Relaxed crystal structures

InTaF8 (Cmmm), relaxed in r2SCAN+rVV10:
{"group": "Cmmm", "cell": {"a": 5.78, "b": 7.554, "c": 5.936}, "sites": [["In", "2a", 0, 0, 0], ["Ta", "2c", 0.5, 0, 0.5], ["F", "4i", 0, 0.2563, 0], ["F", "4j", 0, 0.252, 0.5], ["F", "8o", 0.2626, 0, 0.2733]]}

InTaF8 (P4/m), relaxed in r2SCAN+rVV10:
{"group": "P4/m", "cell": {"a": 5.812, "c": 6.714}, "sites": [["Ta", "1a", 0, 0, 0], ["In", "1c", 0.5, 0.5, 0], ["F", "2g", 0, 0, 0.2766], ["F", "2h", 0.5, 0.5, 0.2831], ["F", "4j", 0.1787, 0.2806, 0]]}

TlTaF8 (Cmmm), relaxed in r2SCAN+rVV10:
{"group": "Cmmm", "cell": {"a": 5.956, "b": 7.519, "c": 6.192}, "sites": [["Tl", "2a", 0, 0, 0], ["Ta", "2c", 0.5, 0, 0.5], ["F", "4i", 0, 0.2605, 0], ["F", "4j", 0, 0.2498, 0.5], ["F", "8o", 0.2724, 0, 0.2812]]}

AgTaF8 (Cmmm), relaxed in r2SCAN+rVV10:
{"group": "Cmmm", "cell": {"a": 5.907, "b": 7.602, "c": 5.805}, "sites": [["Ag", "2a", 0, 0, 0], ["Ta", "2c", 0.5, 0, 0.5], ["F", "4i", 0, 0.2455, 0], ["F", "4j", 0, 0.253, 0.5], ["F", "8o", 0.2701, 0, 0.2663]]}

AgTaF8 (Cmcm), relaxed in r2SCAN+rVV10:
{"group": "Cmcm", "cell": {"a": 7.623, "b": 5.926, "c": 11.764}, "sites": [["Ag", "4a", 0, 0, 0], ["Ta", "4c", 0, 0.4633, 0.25], ["F", "8e", 0.2459, 0, 0], ["F", "8f", 0, 0.2174, 0.1341], ["F", "8f", 0, 0.3214, 0.6348], ["F", "8g", 0.2443, 0.4275, 0.25]]}

TlTaF8 (C2/m), relaxed in r2SCAN+rVV10:
{"group": "C2/m", "cell": {"a": 8.198, "b": 7.943, "c": 10.828, "beta": 87.66}, "sites": [["Tl", "4e", 0.25, 0.25, 0], ["Ta", "4i", 0.3014, 0, 0.3224], ["F", "4i", 0.1776, 0, 0.9486], ["F", "4g", 0, 0.3208, 0], ["F", "8j", 0.2284, 0.1694, 0.194], ["F", "8j", 0.3652, 0.1742, 0.4213], ["F", "4i", 0.4974, 0, 0.2242], ["F", "4i", 0.0816, 0, 0.3724]]}

AgTaF8 (P-1), relaxed in r2SCAN+rVV10:
{"group": "P-1", "cell": {"a": 5.655, "b": 5.801, "c": 10.325, "alpha": 85.59, "beta": 89.96, "gamma": 91.77}, "sites": [["Ag", "1a", 0, 0, 0], ["Ag", "1e", 0.5, 0.5, 0], ["Ta", "2i", 0.1702, 0.2685, 0.3162], ["F", "2i", 0.2539, 0.2166, 0.9535], ["F", "2i", 0.7367, 0.2735, -0.0074], ["F", "2i", 0.0877, 0.0188, 0.188], ["F", "2i", 0.4394, 0.3753, 0.1933], ["F", "2i", 0.9082, 0.1546, 0.4091], ["F", "2i", 0.254, 0.4897, 0.4276], ["F", "2i", 0.9946, 0.4541, 0.1975], ["F", "2i", 0.3807, 0.0431, 0.3734]]}

AgTaF8 (Pbcn), relaxed in r2SCAN+rVV10:
{"group": "Pbcn", "cell": {"a": 7.008, "b": 5.632, "c": 13.082}, "sites": [["Ag", "4a", 0, 0, 0], ["Ta", "4c", 0, 0.3274, 0.25], ["F", "8d", 0.0399, 0.4771, 0.6401], ["F", "8d", 0.0469, 0.049, 0.1488], ["F", "8d", 0.213, 0.2078, 0.4913], ["F", "8d", 0.2457, 0.2448, 0.7792]]}

TlTaF8 (C2/c), relaxed in r2SCAN+rVV10:
{"group": "C2/c", "cell": {"a": 8.088, "b": 7.201, "c": 20.125, "beta": 90.91}, "sites": [["Tl", "8f", 0.248, 0.2161, 0.2714], ["Ta", "8f", 0.225, 0.4741, 0.0779], ["F", "4e", 0, 0.2997, 0.25], ["F", "4e", 0, 0.6716, 0.25], ["F", "8f", 0.0269, 0.4474, 0.6179], ["F", "8f", 0.0529, 0.0781, 0.9362], ["F", "8f", 0.1539, 0.2342, 0.0628], ["F", "8f", 0.1727, 0.4205, 0.4969], ["F", "8f", 0.1901, 0.2095, 0.3787], ["F", "8f", 0.1908, 0.0002, 0.7005], ["F", "8f", 0.2251, 0.0991, 0.8247]]}

TlTaF8 (P-1), relaxed in r2SCAN:
{"group": "P-1", "cell": {"a": 5.417, "b": 6, "c": 11.392, "alpha": 103.07, "beta": 90.93, "gamma": 91.08}, "sites": [["Tl", "1a", 0, 0, 0], ["Tl", "1e", 0.5, 0.5, 0], ["Ta", "2i", 0.2454, 0.4184, 0.3226], ["F", "2i", 0.0425, 0.4371, 0.7105], ["F", "2i", 0.1061, 0.2757, 0.4334], ["F", "2i", 0.1139, 0.1591, 0.1857], ["F", "2i", 0.169, 0.2912, 0.9491], ["F", "2i", 0.3326, 0.8076, 0.9754], ["F", "2i", 0.3757, 0.5556, 0.1857], ["F", "2i", 0.3875, 0.663, 0.4316], ["F", "2i", 0.4688, 0.7548, 0.7031]]}

TlTaF8 (P-1), relaxed in r2SCAN+rVV10:
{"group": "P-1", "cell": {"a": 5.219, "b": 5.96, "c": 11.205, "alpha": 102.25, "beta": 91.41, "gamma": 90.49}, "sites": [["Tl", "1a", 0, 0, 0], ["Tl", "1e", 0.5, 0.5, 0], ["Ta", "2i", 0.2441, 0.4218, 0.3259], ["F", "2i", 0.0579, 0.435, 0.7095], ["F", "2i", 0.1018, 0.2765, 0.4385], ["F", "2i", 0.1153, 0.1622, 0.1874], ["F", "2i", 0.1513, 0.2995, 0.9469], ["F", "2i", 0.3488, 0.8127, 0.9666], ["F", "2i", 0.3727, 0.5661, 0.1876], ["F", "2i", 0.3904, 0.6673, 0.4349], ["F", "2i", 0.4571, 0.751, 0.6992]]}

TlTaF8 (P-1), relaxed in r2SCAN+rVV10:
{"group": "P-1", "cell": {"a": 5.283, "b": 10.901, "c": 11.25, "alpha": 79.68, "beta": 88.67, "gamma": 84.64}, "sites": [["Tl", "1a", 0, 0, 0], ["Tl", "1b", 0, 0, 0.5], ["Tl", "2i", 0.4661, 0.0903, 0.2455], ["Ta", "2i", 0.1304, 0.6423, 0.6888], ["Ta", "2i", 0.3439, 0.7252, 0.2537], ["F", "2i", 0.0422, 0.7165, 0.3441], ["F", "2i", 0.0435, 0.4378, 0.4088], ["F", "2i", 0.1183, 0.8237, 0.1215], ["F", "2i", 0.1395, 0.7961, 0.5612], ["F", "2i", 0.1489, 0.1001, 0.1254], ["F", "2i", 0.1501, 0.5163, 0.8223], ["F", "2i", 0.1679, 0.0013, 0.6691], ["F", "2i", 0.1811, 0.2734, 0.2567], ["F", "2i", 0.299, 0.7492, 0.7874], ["F", "2i", 0.3167, 0.5829, 0.1886], ["F", "2i", 0.342, 0.0846, 0.4282], ["F", "2i", 0.3471, 0.8934, 0.3071], ["F", "2i", 0.3555, 0.9572, 0.9142], ["F", "2i", 0.3907, 0.2172, 0.8499], ["F", "2i", 0.4485, 0.3489, 0.6192], ["F", "2i", 0.4516, 0.6015, 0.6311]]}

TlTaF8 (P-1), relaxed in r2SCAN+rVV10:
{"group": "P-1", "cell": {"a": 6.82, "b": 6.841, "c": 6.859, "alpha": 66.58, "beta": 73.65, "gamma": 85.82}, "sites": [["Tl", "2i", 0.0603, 0.2564, 0.476], ["Ta", "2i", 0.2991, 0.7829, 0.9104], ["F", "2i", 0.0647, 0.7314, 0.8261], ["F", "2i", 0.1025, 0.8423, 0.1473], ["F", "2i", 0.1719, 0.5055, 0.5413], ["F", "2i", 0.1961, 0.0009, 0.4043], ["F", "2i", 0.2494, 0.4893, 0.1215], ["F", "2i", 0.293, 0.0746, 0.7274], ["F", "2i", 0.4679, 0.7102, 0.6861], ["F", "2i", 0.4857, 0.1968, 0.9823]]}

TlTaF8 (Fmm2), relaxed in r2SCAN+rVV10:
{"group": "Fmm2", "cell": {"a": 6.614, "b": 8.04, "c": 9.774}, "sites": [["Tl", "4a", 0, 0, 0], ["Ta", "4a", 0, 0, 0.3646], ["F", "8c", 0, 0.1471, 0.1962], ["F", "8c", 0, 0.2329, 0.4259], ["F", "8d", 0.1778, 0, 0.5383], ["F", "8d", 0.2124, 0, 0.8126]]}
